Relaxed structures: P-3m1 Ag2BaS2(0001) on Fd-3m Si(100)

7 cells of Ag2BaS2(0001) on 8 of Si(100), with [1-100] along [011]; the film is strained by +1.9% and +0.8% in the plane and −1.1% along its normal. The learned potential PET-MAD placed the film on the substrate, for up to three pairs of terminations. DFT then relaxed up to 6 Å on each side of the interface, with the rest of the substrate held and the rest of the film rigid, and the same atoms of each slab alone.

The interface (56 Ag, 28 Ba, 16 H, 56 S and 136 Si atoms), relaxed in r2SCAN+rVV10:
292
Lattice="-7.6806 0 0 -3.8403 -15.3612 0 0 0 64.8" pbc="T T F"
H -9.598 -13.702 6.692
H -5.758 -13.702 6.692
H -9.598 -9.861 6.692
H -5.758 -9.861 6.692
H -5.758 -6.021 6.692
H -1.917 -6.021 6.692
H -5.758 -2.181 6.692
H -1.917 -2.181 6.692
H -9.606 -11.671 7.842
H -5.766 -11.671 7.842
H -9.606 -7.83 7.842
H -5.766 -7.83 7.842
H -5.766 -3.99 7.842
H -1.926 -3.99 7.842
H -5.766 -0.15 7.842
H -1.926 -0.15 7.842
Si -9.601 -13.138 8.066
Si -5.761 -13.138 8.066
Si -9.601 -9.298 8.066
Si -5.761 -9.298 8.066
Si -5.761 -5.457 8.066
Si -1.92 -5.457 8.066
Si -5.761 -1.617 8.066
Si -1.92 -1.617 8.066
Si -7.682 -13.466 9.357
Si -3.842 -13.466 9.357
Si -7.682 -9.625 9.357
Si -3.842 -9.625 9.357
Si -7.682 -5.785 9.357
Si -3.842 -5.785 9.357
Si -7.682 -1.945 9.357
Si -3.842 -1.945 9.357
Si -7.68 -11.543 10.713
Si -3.84 -11.543 10.713
Si -7.68 -7.703 10.713
Si -3.84 -7.703 10.713
Si -7.68 -3.863 10.713
Si -3.84 -3.863 10.713
Si -7.68 -0.022 10.713
Si -3.84 -0.022 10.713
Si -9.601 -15.359 12.069
Si -5.761 -15.359 12.069
Si -9.601 -11.519 12.069
Si -5.761 -11.519 12.069
Si -5.761 -7.679 12.069
Si -1.921 -7.679 12.069
Si -5.761 -3.838 12.069
Si -1.921 -3.838 12.069
Si -9.601 -13.441 13.424
Si -5.76 -13.441 13.424
Si -9.601 -9.601 13.424
Si -5.76 -9.601 13.424
Si -5.76 -5.76 13.424
Si -1.92 -5.76 13.424
Si -5.76 -1.92 13.424
Si -1.92 -1.92 13.424
Si -7.681 -13.441 14.782
Si -3.84 -13.441 14.782
Si -7.681 -9.601 14.782
Si -3.84 -9.601 14.782
Si -7.681 -5.76 14.782
Si -3.84 -5.76 14.782
Si -7.681 -1.92 14.782
Si -3.84 -1.92 14.782
Si -7.681 -11.521 16.14
Si -3.84 -11.521 16.14
Si -7.681 -7.681 16.14
Si -3.84 -7.681 16.14
Si -7.681 -3.84 16.14
Si -3.84 -3.84 16.14
Si -3.84 0 16.14
Si 0 0 16.14
Si -9.601 -11.521 17.497
Si -5.76 -11.521 17.497
Si -5.76 -7.681 17.497
Si -1.92 -7.681 17.497
Si -5.76 -3.84 17.497
Si -1.92 -3.84 17.497
Si -5.76 0 17.497
Si -1.92 0 17.497
Si -9.601 -13.441 18.855
Si -5.76 -13.441 18.855
Si -9.601 -9.601 18.855
Si -5.76 -9.601 18.855
Si -5.76 -5.76 18.855
Si -1.92 -5.76 18.855
Si -5.76 -1.92 18.855
Si -1.92 -1.92 18.855
Si -7.681 -13.441 20.213
Si -3.84 -13.441 20.213
Si -7.681 -9.601 20.213
Si -3.84 -9.601 20.213
Si -7.681 -5.76 20.213
Si -3.84 -5.76 20.213
Si -7.681 -1.92 20.213
Si -3.84 -1.92 20.213
Si -7.681 -11.521 21.57
Si -3.84 -11.521 21.57
Si -7.681 -7.681 21.57
Si -3.84 -7.681 21.57
Si -7.681 -3.84 21.57
Si -3.84 -3.84 21.57
Si -3.84 0 21.57
Si 0 0 21.57
Si -9.601 -11.521 22.928
Si -5.76 -11.521 22.928
Si -5.76 -7.681 22.928
Si -1.92 -7.681 22.928
Si -5.76 -3.84 22.928
Si -1.92 -3.84 22.928
Si -5.76 0 22.928
Si -1.92 0 22.928
Si -9.601 -13.441 24.286
Si -5.76 -13.441 24.286
Si -9.601 -9.601 24.286
Si -5.76 -9.601 24.286
Si -5.76 -5.76 24.286
Si -1.92 -5.76 24.286
Si -5.76 -1.92 24.286
Si -1.92 -1.92 24.286
Si -7.699 -13.406 25.627
Si -3.844 -9.635 25.576
Si -3.859 -5.77 25.599
Si -3.829 -13.504 25.674
Si -7.678 -9.607 25.709
Si -7.664 -5.726 25.683
Si -7.656 -1.968 25.681
Si -3.862 -1.828 25.666
Si -3.843 -11.52 26.936
Si -3.875 -7.731 26.887
Si -3.901 -3.825 26.886
Si -7.66 -7.64 27.04
Si -7.707 -15.229 27.07
Si -7.72 -11.565 27.075
Si -7.634 -3.847 27.145
Si -7.629 -0.085 27.073
Si -1.996 -7.66 28.245
Si -5.718 -11.626 28.326
Si -2.045 -3.831 28.265
Si -5.74 -15.273 28.364
Si -9.698 -11.581 28.41
Si -5.693 -7.646 28.378
Si -5.622 -3.832 28.53
Si -9.587 -15.31 28.579
Si -2.469 -5.767 29.509
Si -2.426 -1.894 29.493
Si -5.775 -9.661 29.559
Si -9.702 -9.56 29.57
Si -4.954 -5.813 29.716
Si -10.406 -13.385 29.836
Si -5.212 -13.424 29.757
Si -4.937 -1.888 29.767
Ag -8.02 -2.048 30.866
Ag -8.106 -5.511 30.97
Ag -7.771 -9.542 31.119
Ag -3.929 -9.71 31.184
Ag -7.077 -13.333 31.381
S -5.771 -6.07 31.796
S -9.586 -13.077 31.891
Ag -2.953 -6.487 31.855
Ag -2.945 -2.096 31.897
S -5.747 -1.972 31.882
S -5.947 -10.5 32.612
S -9.798 -8.698 32.739
S -6.015 -15.247 32.904
S -2.113 -4.235 32.984
Ba -4.625 -12.941 34.063
Ba -8.598 -15.178 34.215
Ba -4.759 -4.156 34.216
Ba -8.49 -10.891 34.332
Ba -8.472 -6.439 34.438
Ba -4.664 -8.526 34.455
Ba -0.828 -1.987 34.499
S -11.074 -15.098 36.141
S -7.201 -13.014 36.093
S -3.399 -10.785 36.111
S -3.393 -6.334 36.141
S -3.46 -2.004 36.122
S -7.249 -8.649 36.161
S -7.202 -4.234 36.175
Ag -5.948 -15.174 37.001
Ag -9.788 -12.98 37.001
Ag -5.948 -10.785 37.001
Ag -9.788 -8.591 37.001
Ag -5.948 -6.396 37.001
Ag -2.108 -4.202 37.001
Ag -5.948 -2.008 37.001
Ag -11.078 -15.175 38.769
Ag -7.238 -12.98 38.769
Ag -3.398 -10.786 38.769
Ag -7.238 -8.591 38.769
Ag -3.398 -6.397 38.769
Ag -7.238 -4.202 38.769
Ag -3.398 -2.008 38.769
S -5.956 -15.173 39.631
S -9.796 -12.979 39.631
S -5.956 -10.784 39.631
S -9.796 -8.59 39.631
S -5.956 -6.395 39.631
S -2.115 -4.201 39.631
S -5.956 -2.006 39.631
Ba -8.512 -15.174 41.448
Ba -4.671 -12.979 41.448
Ba -8.512 -10.785 41.448
Ba -4.671 -8.59 41.448
Ba -8.512 -6.396 41.448
Ba -4.671 -4.201 41.448
Ba -0.831 -2.007 41.448
S -11.068 -15.173 43.264
S -7.228 -12.979 43.264
S -3.388 -10.784 43.264
S -7.228 -8.59 43.264
S -3.388 -6.395 43.264
S -7.228 -4.201 43.264
S -3.388 -2.006 43.264
Ag -5.948 -15.174 44.125
Ag -9.788 -12.98 44.125
Ag -5.948 -10.785 44.125
Ag -9.788 -8.591 44.125
Ag -5.948 -6.396 44.125
Ag -2.108 -4.202 44.125
Ag -5.948 -2.008 44.125
Ag -11.078 -15.175 45.893
Ag -7.238 -12.98 45.893
Ag -3.398 -10.786 45.893
Ag -7.238 -8.591 45.893
Ag -3.398 -6.397 45.893
Ag -7.238 -4.202 45.893
Ag -3.398 -2.008 45.893
S -5.956 -15.173 46.754
S -9.796 -12.979 46.754
S -5.956 -10.784 46.754
S -9.796 -8.59 46.754
S -5.956 -6.395 46.754
S -2.115 -4.201 46.754
S -5.956 -2.006 46.754
Ba -8.512 -15.174 48.571
Ba -4.671 -12.979 48.571
Ba -8.512 -10.785 48.571
Ba -4.671 -8.59 48.571
Ba -8.512 -6.396 48.571
Ba -4.671 -4.201 48.571
Ba -0.831 -2.007 48.571
S -11.068 -15.173 50.387
S -7.228 -12.979 50.387
S -3.388 -10.784 50.387
S -7.228 -8.59 50.387
S -3.388 -6.395 50.387
S -7.228 -4.201 50.387
S -3.388 -2.006 50.387
Ag -5.948 -15.174 51.248
Ag -9.788 -12.98 51.248
Ag -5.948 -10.785 51.248
Ag -9.788 -8.591 51.248
Ag -5.948 -6.396 51.248
Ag -2.108 -4.202 51.248
Ag -5.948 -2.008 51.248
Ag -11.078 -15.175 53.016
Ag -7.238 -12.98 53.016
Ag -3.398 -10.786 53.016
Ag -7.238 -8.591 53.016
Ag -3.398 -6.397 53.016
Ag -7.238 -4.202 53.016
Ag -3.398 -2.008 53.016
S -5.946 -15.175 53.89
S -9.786 -12.98 53.89
S -5.946 -10.786 53.89
S -9.786 -8.591 53.89
S -5.946 -6.397 53.89
S -2.106 -4.202 53.89
S -5.946 -2.008 53.89
Ba -8.497 -15.174 55.707
Ba -4.657 -12.98 55.707
Ba -8.497 -10.785 55.707
Ba -4.657 -8.591 55.707
Ba -8.497 -6.396 55.707
Ba -4.657 -4.202 55.707
Ba -0.817 -2.008 55.707
S -11.056 -15.176 57.611
S -7.216 -12.981 57.611
S -3.376 -10.787 57.611
S -7.216 -8.592 57.611
S -3.376 -6.398 57.611
S -7.216 -4.203 57.611
S -3.376 -2.009 57.611
Ag -5.93 -15.175 58.06
Ag -9.771 -12.981 58.06
Ag -5.93 -10.787 58.06
Ag -9.771 -8.592 58.06
Ag -5.93 -6.398 58.06
Ag -2.09 -4.203 58.06
Ag -5.93 -2.009 58.06

The strained slab of P-3m1 Ag2BaS2(0001) alone (56 Ag, 28 Ba and 56 S atoms), relaxed in r2SCAN+rVV10:
140
Lattice="-7.6806 0 0 -3.8403 -15.3612 0 0 0 40.32" pbc="T T F"
Ag -11.171 -15.194 7.108
Ag -7.331 -12.999 7.108
Ag -3.491 -10.805 7.108
Ag -7.331 -8.61 7.108
Ag -3.491 -6.416 7.108
Ag -7.331 -4.221 7.108
Ag -3.491 -2.027 7.108
S -6.042 -15.191 7.558
S -9.883 -12.997 7.558
S -6.042 -10.803 7.558
S -2.202 -8.608 7.558
S -6.042 -6.414 7.558
S -2.202 -4.219 7.558
S -6.042 -2.025 7.558
Ba -8.602 -15.192 9.463
Ba -4.762 -12.997 9.463
Ba -8.602 -10.803 9.463
Ba -4.762 -8.608 9.463
Ba -8.602 -6.414 9.463
Ba -4.762 -4.22 9.463
Ba -0.921 -2.025 9.463
S -11.152 -15.192 11.279
S -7.312 -12.998 11.279
S -3.472 -10.803 11.279
S -7.312 -8.609 11.279
S -3.472 -6.414 11.279
S -7.312 -4.22 11.279
S -3.472 -2.026 11.279
Ag -6.028 -15.192 12.154
Ag -9.869 -12.998 12.154
Ag -6.028 -10.803 12.154
Ag -2.188 -8.609 12.154
Ag -6.028 -6.415 12.154
Ag -2.188 -4.22 12.154
Ag -6.028 -2.026 12.154
Ag -11.159 -15.193 13.922
Ag -7.318 -12.998 13.922
Ag -3.478 -10.804 13.922
Ag -7.318 -8.609 13.922
Ag -3.478 -6.415 13.922
Ag -7.318 -4.22 13.922
Ag -3.478 -2.026 13.922
S -6.036 -15.191 14.783
S -9.877 -12.996 14.783
S -6.036 -10.802 14.783
S -2.196 -8.608 14.783
S -6.036 -6.413 14.783
S -2.196 -4.219 14.783
S -6.036 -2.024 14.783
Ba -8.592 -15.191 16.6
Ba -4.752 -12.997 16.6
Ba -8.592 -10.803 16.6
Ba -4.752 -8.608 16.6
Ba -8.592 -6.414 16.6
Ba -4.752 -4.219 16.6
Ba -0.911 -2.025 16.6
S -11.149 -15.191 18.416
S -7.309 -12.997 18.416
S -3.468 -10.802 18.416
S -7.309 -8.608 18.416
S -3.468 -6.413 18.416
S -7.309 -4.219 18.416
S -3.468 -2.025 18.416
Ag -6.028 -15.192 19.277
Ag -9.869 -12.998 19.277
Ag -6.028 -10.803 19.277
Ag -2.188 -8.609 19.277
Ag -6.028 -6.415 19.277
Ag -2.188 -4.22 19.277
Ag -6.028 -2.026 19.277
Ag -11.159 -15.193 21.045
Ag -7.318 -12.998 21.045
Ag -3.478 -10.804 21.045
Ag -7.318 -8.609 21.045
Ag -3.478 -6.415 21.045
Ag -7.318 -4.22 21.045
Ag -3.478 -2.026 21.045
S -6.036 -15.191 21.907
S -9.877 -12.996 21.907
S -6.036 -10.802 21.907
S -2.196 -8.608 21.907
S -6.036 -6.413 21.907
S -2.196 -4.219 21.907
S -6.036 -2.024 21.907
Ba -8.592 -15.191 23.724
Ba -4.752 -12.997 23.724
Ba -8.592 -10.803 23.724
Ba -4.752 -8.608 23.724
Ba -8.592 -6.414 23.724
Ba -4.752 -4.219 23.724
Ba -0.911 -2.025 23.724
S -11.149 -15.191 25.539
S -7.309 -12.997 25.539
S -3.468 -10.802 25.539
S -7.309 -8.608 25.539
S -3.468 -6.413 25.539
S -7.309 -4.219 25.539
S -3.468 -2.025 25.539
Ag -6.028 -15.192 26.4
Ag -9.869 -12.998 26.4
Ag -6.028 -10.803 26.4
Ag -2.188 -8.609 26.4
Ag -6.028 -6.415 26.4
Ag -2.188 -4.22 26.4
Ag -6.028 -2.026 26.4
Ag -11.159 -15.193 28.168
Ag -7.318 -12.998 28.168
Ag -3.478 -10.804 28.168
Ag -7.318 -8.609 28.168
Ag -3.478 -6.415 28.168
Ag -7.318 -4.22 28.168
Ag -3.478 -2.026 28.168
S -6.027 -15.193 29.043
S -9.867 -12.998 29.043
S -6.027 -10.804 29.043
S -2.186 -8.609 29.043
S -6.027 -6.415 29.043
S -2.186 -4.22 29.043
S -6.027 -2.026 29.043
Ba -8.578 -15.192 30.86
Ba -4.737 -12.998 30.86
Ba -8.578 -10.803 30.86
Ba -4.737 -8.609 30.86
Ba -8.578 -6.415 30.86
Ba -4.737 -4.22 30.86
Ba -0.897 -2.026 30.86
S -11.137 -15.194 32.764
S -7.297 -12.999 32.764
S -3.456 -10.805 32.764
S -7.297 -8.61 32.764
S -3.456 -6.416 32.764
S -7.297 -4.221 32.764
S -3.456 -2.027 32.764
Ag -6.011 -15.194 33.212
Ag -9.851 -12.999 33.212
Ag -6.011 -10.805 33.212
Ag -2.171 -8.61 33.212
Ag -6.011 -6.416 33.212
Ag -2.171 -4.221 33.212
Ag -6.011 -2.027 33.212
